Relaxed structures from a DFT study of interstitial O at the perfect screw dislocation in Si (Fd-3m)

They can include metastable forms and reference structures, such as a clean host or a free molecule. Learned potentials proposed many of the starting structures, and made any amorphous part.

The host after the guest has left (Si576), relaxed in r2SCAN:
576
Lattice="20.3435 -18.8596 1.9249 19.8426 18.8596 -1.9245 0 0 15.3992" pbc="T T T"
Si 28.872 9.841 -0.911
Si 26.634 6.734 -0.671
Si 13.28 8.963 -0.69
Si 26.643 9.083 -0.69
Si 13.276 6.608 -0.62
Si 24.408 13.013 -0.558
Si 24.422 5.926 -0.486
Si 19.969 9.036 -0.481
Si 15.501 9.765 -0.549
Si 22.189 9.845 -0.512
Si 15.502 12.121 -0.529
Si 22.186 12.203 -0.477
Si 17.719 12.929 -0.451
Si 24.424 3.569 -0.36
Si 17.76 5.871 -0.449
Si 19.977 6.68 -0.428
Si 22.218 2.76 -0.275
Si 17.788 3.517 -0.305
Si 17.701 15.284 -0.339
Si 19.913 16.101 -0.306
Si 19.855 18.453 -0.076
Si 26.678 -0.372 0.048
Si 15.734 0.361 -0.019
Si 39.071 0.379 -0.027
Si 13.57 -0.455 0.056
Si 5.599 0.445 0.076
Si 34.562 3.444 0.076
Si 30.881 3.689 0.121
Si 28.798 0.53 0.347
Si 5.491 2.789 0.349
Si 24.641 -3.508 0.407
Si 13.502 -2.814 0.367
Si 26.862 -2.7 0.548
Si 7.722 3.511 0.604
Si 11.3 -6.019 0.734
Si 11.317 -3.701 0.654
Si 7.711 5.885 0.701
Si 29.138 -6.667 0.837
Si 29.935 6.849 1.022
Si 9.923 9.019 0.97
Si 29.971 9.163 1.015
Si 9.043 -6.666 1.065
Si 9.925 6.654 1.051
Si 31.353 -5.893 1.17
Si 12.158 9.765 1.187
Si 31.335 -3.514 1.251
Si 27.712 6.04 1.269
Si 25.534 9.861 1.279
Si 25.538 12.223 1.322
Si 6.763 -2.659 1.384
Si 12.206 2.676 1.354
Si 27.546 3.717 1.409
Si 14.408 5.842 1.352
Si 23.311 6.709 1.447
Si 16.625 8.993 1.391
Si 23.31 9.066 1.4
Si 18.844 9.801 1.441
Si 14.369 12.932 1.364
Si 4.545 -3.484 1.5
Si 33.557 -2.759 1.462
Si 14.426 3.484 1.501
Si 21.095 5.9 1.508
Si 16.631 6.638 1.45
Si 18.839 12.157 1.468
Si 21.056 12.965 1.468
Si 10.288 -0.55 1.606
Si 25.426 2.791 1.624
Si 21.117 3.544 1.644
Si 21.032 15.319 1.59
Si 33.449 -0.391 1.691
Si 18.91 2.73 1.655
Si 35.691 0.353 1.832
Si 23.325 -0.393 1.942
Si 2.201 0.416 1.89
Si 12.407 0.353 1.89
Si 18.987 0.38 1.919
Si 25.485 0.427 1.876
Si 16.781 -0.434 1.965
Si 6.682 -0.334 2.022
Si 19.186 -16.128 2.141
Si 35.559 2.696 2.086
Si 21.389 -15.308 2.184
Si 21.27 -3.549 2.219
Si 16.831 -2.787 2.194
Si 21.351 -12.953 2.322
Si 19.081 -6.71 2.342
Si 14.619 -3.588 2.298
Si 23.48 -2.734 2.268
Si 4.369 3.576 2.276
Si 14.65 -13.064 2.441
Si 16.874 -12.24 2.36
Si 23.567 -12.148 2.402
Si 16.866 -9.877 2.422
Si 23.564 -9.79 2.44
Si 19.088 -9.068 2.379
Si 14.629 -5.942 2.428
Si 21.299 -5.903 2.353
Si 25.786 -6.628 2.517
Si 10.154 -2.771 2.522
Si 12.396 -9.076 2.646
Si 25.783 -8.983 2.578
Si 12.413 -6.731 2.647
Si 28.031 -3.491 2.589
Si 30.886 3.74 2.569
Si 28.022 -5.86 2.703
Si 8.821 2.87 2.65
Si 8.715 0.565 2.929
Si 28.781 0.603 2.866
Si 31.071 6.038 2.868
Si 11.059 5.85 3.044
Si 28.856 9.9 2.995
Si 32.501 -6.741 3.093
Si 7.927 -5.855 3.063
Si 7.943 -3.489 3.164
Si 30.238 -2.757 3.206
Si 28.764 2.919 3.208
Si 11.067 3.483 3.186
Si 13.283 6.635 3.233
Si 26.622 6.753 3.24
Si 13.275 8.998 3.161
Si 26.635 9.107 3.203
Si 15.501 9.782 3.289
Si 22.187 9.838 3.337
Si 15.493 12.141 3.298
Si 24.406 13.003 3.284
Si 34.692 -3.56 3.387
Si 17.755 5.861 3.399
Si 24.409 5.942 3.385
Si 19.973 6.673 3.421
Si 19.968 9.029 3.366
Si 22.186 12.194 3.37
Si 17.714 12.939 3.391
Si 36.915 -2.78 3.512
Si 3.398 -2.719 3.479
Si 15.565 2.695 3.485
Si 17.781 3.506 3.544
Si 24.381 3.588 3.547
Si 17.694 15.296 3.5
Si 19.907 16.106 3.539
Si 22.195 2.764 3.615
Si 36.866 -0.425 3.72
Si 3.249 -0.378 3.803
Si 26.755 -0.331 3.751
Si 15.607 0.353 3.84
Si 32.464 0.404 3.752
Si 39.075 0.384 3.791
Si 19.839 18.458 3.785
Si 13.382 -0.46 3.939
Si 20.096 -0.409 3.876
Si 5.413 0.438 3.89
Si 22.283 0.411 3.857
Si 22.505 -16.094 4.083
Si 17.968 -15.351 4.05
Si 17.947 -3.575 4.135
Si 20.157 -2.761 4.115
Si 30.373 -0.536 4.132
Si 34.474 3.495 4.122
Si 13.49 -2.803 4.218
Si 32.229 2.739 4.224
Si 5.486 2.796 4.196
Si 17.998 -12.998 4.259
Si 24.688 -12.93 4.329
Si 20.221 -12.188 4.254
Si 20.213 -9.83 4.305
Si 22.437 -9.022 4.349
Si 15.75 -6.73 4.338
Si 22.432 -6.663 4.303
Si 17.968 -5.93 4.262
Si 24.63 -3.489 4.254
Si 13.51 -12.247 4.437
Si 15.748 -9.088 4.364
Si 24.655 -5.852 4.399
Si 26.849 -2.663 4.372
Si 26.91 -12.149 4.504
Si 13.529 -9.891 4.509
Si 26.909 -9.794 4.519
Si 11.258 -3.519 4.471
Si 7.667 3.687 4.489
Si 11.26 -5.892 4.577
Si 7.671 6.005 4.566
Si 29.144 -6.682 4.691
Si 29.138 -9.041 4.765
Si 29.971 6.75 4.848
Si 9.928 9.026 4.82
Si 9.922 6.668 4.895
Si 29.994 9.091 4.857
Si 9.031 -6.614 4.956
Si 31.395 -6.013 5.005
Si 31.404 -3.691 5.067
Si 27.768 5.923 5.117
Si 12.157 9.777 5.062
Si 25.513 9.891 5.144
Si 6.775 -2.694 5.208
Si 12.219 2.647 5.233
Si 27.741 3.548 5.247
Si 14.408 5.83 5.198
Si 16.626 8.993 5.229
Si 25.52 12.242 5.186
Si 14.382 12.91 5.217
Si 4.553 -3.501 5.338
Si 33.585 -2.783 5.322
Si 16.631 6.635 5.296
Si 23.299 6.718 5.312
Si 23.3 9.074 5.261
Si 18.847 9.802 5.286
Si 18.842 12.159 5.308
Si 21.062 12.969 5.313
Si 8.698 0.532 5.449
Si 14.437 3.468 5.356
Si 21.086 5.906 5.365
Si 21.043 15.326 5.429
Si 18.892 2.732 5.515
Si 25.532 2.793 5.457
Si 21.095 3.551 5.516
Si 33.648 -0.41 5.593
Si 6.578 -0.369 5.726
Si 18.966 0.38 5.75
Si 25.674 0.446 5.698
Si 35.825 0.365 5.702
Si 16.777 -0.438 5.771
Si 23.454 -0.376 5.787
Si 2.203 0.414 5.78
Si 19.123 -16.124 5.949
Si 12.304 0.323 5.886
Si 21.351 -15.316 6.006
Si 16.823 -2.789 6.036
Si 35.641 2.706 5.993
Si 14.613 -3.597 6.144
Si 21.284 -3.535 6.073
Si 23.499 -2.72 6.127
Si 4.362 3.574 6.115
Si 21.348 -12.962 6.166
Si 16.871 -12.216 6.209
Si 23.568 -12.158 6.25
Si 19.092 -9.056 6.231
Si 19.088 -6.699 6.196
Si 21.307 -5.891 6.205
Si 14.647 -13.015 6.311
Si 16.869 -9.859 6.273
Si 23.561 -9.801 6.287
Si 14.629 -5.95 6.269
Si 25.788 -9.017 6.42
Si 12.405 -6.729 6.449
Si 25.782 -6.654 6.36
Si 28.005 -3.5 6.409
Si 8.831 2.755 6.354
Si 31.113 3.489 6.429
Si 12.4 -9.085 6.466
Si 28.007 -5.868 6.544
Si 10.163 -2.88 6.519
Si 31.129 5.856 6.643
Si 30.365 -0.571 6.653
Si 10.269 -0.575 6.789
Si 28.877 9.844 6.835
Si 7.905 -5.836 6.945
Si 30.257 -2.881 6.916
Si 11.041 5.845 6.886
Si 32.501 -6.728 6.988
Si 11.034 3.477 7.007
Si 26.638 6.743 7.043
Si 13.281 8.963 7.005
Si 26.643 9.091 7.023
Si 7.911 -3.477 7.058
Si 28.914 2.779 7.142
Si 13.277 6.608 7.077
Si 15.504 9.759 7.135
Si 15.509 12.111 7.142
Si 34.715 -3.595 7.233
Si 24.428 5.933 7.226
Si 19.966 9.039 7.222
Si 22.186 9.848 7.197
Si 22.182 12.207 7.227
Si 17.723 12.925 7.238
Si 24.404 13.017 7.152
Si 3.418 -2.72 7.319
Si 15.577 2.703 7.349
Si 17.759 5.875 7.254
Si 19.976 6.683 7.28
Si 17.712 15.279 7.344
Si 36.926 -2.789 7.367
Si 17.785 3.52 7.408
Si 24.442 3.577 7.381
Si 19.921 16.099 7.383
Si 32.414 0.33 7.506
Si 22.233 2.766 7.452
Si 36.891 -0.439 7.608
Si 19.872 18.45 7.607
Si 3.382 -0.376 7.657
Si 20.08 -0.407 7.705
Si 26.668 -0.368 7.734
Si 15.735 0.361 7.684
Si 22.286 0.411 7.665
Si 39.079 0.383 7.659
Si 13.571 -0.455 7.759
Si 5.605 0.44 7.771
Si 22.493 -16.091 7.913
Si 18.02 -15.339 7.918
Si 17.94 -3.569 7.982
Si 20.151 -2.757 7.962
Si 28.789 0.542 8
Si 5.496 2.786 8.034
Si 34.531 3.467 8.008
Si 18.005 -12.988 8.104
Si 20.225 -12.182 8.099
Si 17.962 -5.926 8.112
Si 24.643 -3.506 8.105
Si 13.504 -2.814 8.07
Si 24.689 -12.931 8.185
Si 20.217 -9.827 8.152
Si 15.747 -9.087 8.219
Si 22.439 -9.022 8.196
Si 15.743 -6.73 8.191
Si 22.434 -6.665 8.152
Si 24.657 -5.864 8.245
Si 26.864 -2.696 8.244
Si 32.315 2.642 8.223
Si 13.517 -12.235 8.296
Si 7.724 3.509 8.296
Si 26.904 -12.13 8.4
Si 13.519 -9.87 8.364
Si 26.905 -9.78 8.394
Si 11.303 -6.021 8.44
Si 11.318 -3.702 8.357
Si 7.71 5.882 8.398
Si 29.141 -6.674 8.534
Si 29.141 -9.037 8.615
Si 30.028 6.641 8.667
Si 9.924 6.65 8.749
Si 9.922 9.013 8.668
Si 30.026 9.011 8.69
Si 9.047 -6.662 8.796
Si 31.359 -5.91 8.869
Si 27.766 6.004 8.945
Si 12.157 9.754 8.887
Si 31.359 -3.537 8.952
Si 27.793 3.687 9.049
Si 25.539 9.857 8.992
Si 25.538 12.221 9.03
Si 6.761 -2.66 9.097
Si 12.201 2.675 9.055
Si 14.404 5.843 9.052
Si 16.626 6.644 9.15
Si 16.62 9 9.089
Si 23.312 9.067 9.108
Si 18.839 9.805 9.141
Si 14.393 12.867 9.055
Si 4.541 -3.481 9.205
Si 33.605 -2.844 9.165
Si 14.419 3.485 9.203
Si 21.102 5.902 9.215
Si 23.32 6.709 9.159
Si 18.834 12.159 9.168
Si 21.05 12.969 9.17
Si 10.286 -0.55 9.31
Si 25.594 2.795 9.297
Si 21.027 15.323 9.291
Si 33.532 -0.509 9.401
Si 18.918 2.733 9.366
Si 21.131 3.545 9.363
Si 35.745 0.34 9.537
Si 23.343 -0.382 9.643
Si 2.214 0.415 9.579
Si 12.405 0.352 9.591
Si 18.988 0.382 9.624
Si 25.511 0.433 9.577
Si 16.782 -0.436 9.668
Si 6.678 -0.334 9.727
Si 19.189 -16.122 9.793
Si 35.762 2.693 9.812
Si 21.392 -15.304 9.851
Si 21.278 -3.543 9.918
Si 16.83 -2.789 9.896
Si 21.348 -12.951 10.015
Si 19.085 -6.704 10.042
Si 14.618 -3.595 10
Si 23.489 -2.726 9.966
Si 4.38 3.577 9.958
Si 16.879 -12.225 10.063
Si 23.566 -12.147 10.098
Si 16.872 -9.867 10.125
Si 23.564 -9.79 10.136
Si 19.093 -9.061 10.08
Si 14.629 -5.951 10.13
Si 21.304 -5.897 10.053
Si 14.656 -13.033 10.162
Si 25.788 -6.629 10.215
Si 10.152 -2.773 10.224
Si 12.412 -9.099 10.346
Si 25.783 -8.984 10.275
Si 12.414 -6.75 10.348
Si 28.042 -3.497 10.282
Si 8.813 2.869 10.35
Si 28.026 -5.866 10.399
Si 31.228 3.439 10.427
Si 28.815 0.561 10.522
Si 31.173 5.809 10.531
Si 8.712 0.565 10.633
Si 11.056 5.849 10.745
Si 28.904 9.792 10.68
Si 32.505 -6.756 10.794
Si 7.931 -5.864 10.784
Si 7.944 -3.493 10.878
Si 30.259 -2.78 10.898
Si 28.96 2.854 10.897
Si 11.059 3.483 10.886
Si 13.28 6.633 10.935
Si 26.669 6.712 10.929
Si 13.273 8.995 10.865
Si 26.661 9.069 10.894
Si 15.5 9.774 10.999
Si 22.183 9.841 11.038
Si 15.496 12.128 11.017
Si 24.401 13.005 10.985
Si 34.746 -3.655 11.068
Si 17.751 5.866 11.1
Si 24.445 5.926 11.08
Si 19.969 6.676 11.12
Si 19.963 9.032 11.067
Si 22.18 12.198 11.072
Si 17.715 12.933 11.099
Si 36.943 -2.808 11.207
Si 3.393 -2.715 11.182
Si 15.558 2.694 11.184
Si 17.771 3.509 11.242
Si 24.49 3.571 11.227
Si 17.697 15.287 11.212
Si 19.907 16.104 11.248
Si 22.267 2.764 11.306
Si 36.921 -0.455 11.41
Si 26.784 -0.342 11.444
Si 32.593 0.242 11.44
Si 3.245 -0.375 11.504
Si 15.603 0.351 11.54
Si 39.119 0.372 11.484
Si 19.844 18.454 11.499
Si 13.379 -0.465 11.639
Si 20.106 -0.406 11.576
Si 5.408 0.442 11.593
Si 22.299 0.413 11.558
Si 22.523 -16.094 11.752
Si 18.108 -15.342 11.752
Si 17.951 -3.574 11.835
Si 20.162 -2.758 11.815
Si 30.423 -0.553 11.788
Si 34.722 3.478 11.789
Si 24.638 -3.489 11.95
Si 13.487 -2.81 11.918
Si 5.476 2.799 11.896
Si 18.013 -12.991 11.961
Si 24.689 -12.931 12.024
Si 20.231 -12.179 11.955
Si 20.221 -9.823 12.005
Si 22.443 -9.018 12.048
Si 15.753 -6.734 12.041
Si 22.437 -6.659 12.001
Si 17.97 -5.929 11.962
Si 15.755 -9.092 12.071
Si 24.659 -5.852 12.097
Si 26.859 -2.671 12.065
Si 32.626 2.517 12.083
Si 13.543 -12.255 12.154
Si 26.91 -12.151 12.201
Si 13.537 -9.9 12.222
Si 26.907 -9.797 12.217
Si 11.255 -3.532 12.169
Si 7.66 3.686 12.189
Si 11.262 -5.908 12.273
Si 7.668 6.005 12.266
Si 29.14 -6.692 12.389
Si 29.135 -9.049 12.464
Si 9.925 9.024 12.522
Si 9.054 -6.689 12.645
Si 30.044 6.563 12.572
Si 9.92 6.667 12.596
Si 30.032 8.959 12.555
Si 31.392 -6.033 12.706
Si 31.407 -3.717 12.768
Si 27.799 5.878 12.821
Si 12.154 9.774 12.767
Si 25.523 9.876 12.826
Si 6.768 -2.686 12.908
Si 12.212 2.646 12.932
Si 14.405 5.83 12.899
Si 16.623 8.995 12.941
Si 23.305 9.067 12.949
Si 25.525 12.23 12.874
Si 14.381 12.895 12.944
Si 4.548 -3.498 13.041
Si 33.639 -2.941 12.995
Si 27.882 3.512 12.958
Si 16.627 6.637 13
Si 23.308 6.709 12.995
Si 18.844 9.802 12.99
Si 18.84 12.159 13.017
Si 21.059 12.971 13.017
Si 14.43 3.467 13.055
Si 21.091 5.903 13.055
Si 21.039 15.327 13.139
Si 33.76 -0.631 13.235
Si 8.693 0.534 13.152
Si 18.899 2.73 13.197
Si 25.629 2.78 13.161
Si 21.107 3.548 13.186
Si 6.571 -0.363 13.43
Si 35.876 0.326 13.379
Si 18.966 0.379 13.444
Si 25.706 0.433 13.399
Si 16.776 -0.441 13.468
Si 23.473 -0.375 13.486
Si 2.205 0.414 13.489
Si 19.242 -16.134 13.636
Si 12.301 0.322 13.583
Si 35.866 2.69 13.641
Si 21.43 -15.313 13.699
Si 16.821 -2.792 13.734
Si 14.611 -3.603 13.843
Si 21.29 -3.533 13.772
Si 23.508 -2.719 13.824
Si 4.366 3.576 13.828
Si 21.362 -12.959 13.865
Si 16.883 -12.219 13.923
Si 23.577 -12.153 13.949
Si 19.098 -9.054 13.933
Si 19.091 -6.698 13.896
Si 21.311 -5.889 13.905
Si 14.665 -13.039 14.03
Si 16.877 -9.862 13.98
Si 23.566 -9.798 13.987
Si 14.625 -5.959 13.97
Si 25.791 -9.016 14.12
Si 12.401 -6.741 14.15
Si 25.783 -6.655 14.059
Si 28.002 -3.504 14.105
Si 8.824 2.756 14.058
Si 12.399 -9.101 14.167
Si 28.006 -5.87 14.243
Si 10.162 -2.883 14.213
Si 30.35 -0.568 14.307
Si 10.266 -0.577 14.485
Si 32.575 2.49 14.53
Si 7.91 -5.852 14.614
Si 30.247 -2.874 14.602
Si 11.04 5.845 14.588
Si 31.096 5.886 14.576
Si 32.497 -6.731 14.696
Si 7.912 -3.489 14.74
Si 11.03 3.477 14.708
Si 34.713 -3.615 14.974
Si 3.413 -2.718 15.023
Si 32.482 0.202 14.996
Si 15.579 2.702 15.041
Si 36.921 -2.798 15.08
Si 28.772 2.801 15.052
Si 36.883 -0.447 15.322
Si 3.376 -0.374 15.367
Si 20.078 -0.41 15.399
Si 22.284 0.407 15.355
Si 22.501 -16.092 15.637
Si 18.18 -15.339 15.598
Si 17.939 -3.572 15.68
Si 20.15 -2.761 15.659
Si 18.031 -12.992 15.807
Si 20.241 -12.177 15.801
Si 17.959 -5.929 15.811
Si 24.691 -12.929 15.888
Si 20.226 -9.824 15.854
Si 15.74 -9.094 15.921
Si 22.445 -9.02 15.897
Si 15.739 -6.735 15.892
Si 22.435 -6.665 15.852
Si 24.657 -5.865 15.945
Si 13.49 -12.248 16.02
Si 26.905 -12.128 16.102
Si 13.507 -9.877 16.068
Si 26.906 -9.777 16.096
Si 29.141 -9.032 16.317
